Relaxed crystal structures

ScInTe3 (R3m), relaxed in HSE06+D3:
{"group": "R3m", "cell": {"a": 4.216, "c": 30.207}, "sites": [["Sc", "3a", 0, 0, 0.7148], ["In", "3a", 0, 0, 0.5257], ["Te", "3a", 0, 0, -0.0016], ["Te", "3a", 0, 0, 0.4359], ["Te", "3a", 0, 0, 0.2367]]}

Bi4GeTe7 (P-3m1), relaxed in HSE06+D3:
{"group": "P-3m1", "cell": {"a": 4.284, "c": 23.52}, "sites": [["Bi", "2d", "1/3", "2/3", 0.1554], ["Bi", "2d", "1/3", "2/3", 0.4142], ["Ge", "1a", 0, 0, 0], ["Te", "1b", 0, 0, 0.5], ["Te", "2c", 0, 0, 0.2286], ["Te", "2d", "1/3", "2/3", 0.6592], ["Te", "2d", "1/3", "2/3", 0.9317]]}

Cu2ZnSiTe4 (I-42m), relaxed in HSE06+D3:
{"group": "I-42m", "cell": {"a": 5.884, "c": 11.788}, "sites": [["Cu", "4d", 0, 0.5, 0.25], ["Zn", "2a", 0, 0, 0], ["Si", "2b", 0, 0, 0.5], ["Te", "8i", 0.2409, 0.2409, 0.3718]]}

Cu2ZnSiTe4 (I-4), relaxed in HSE06+D3:
{"group": "I-4", "cell": {"a": 5.916, "c": 11.668}, "sites": [["Cu", "2a", 0, 0, 0], ["Cu", "2c", 0, 0.5, 0.25], ["Zn", "2d", 0, 0.5, 0.75], ["Si", "2b", 0, 0, 0.5], ["Te", "8g", 0.2489, 0.2589, 0.1231]]}
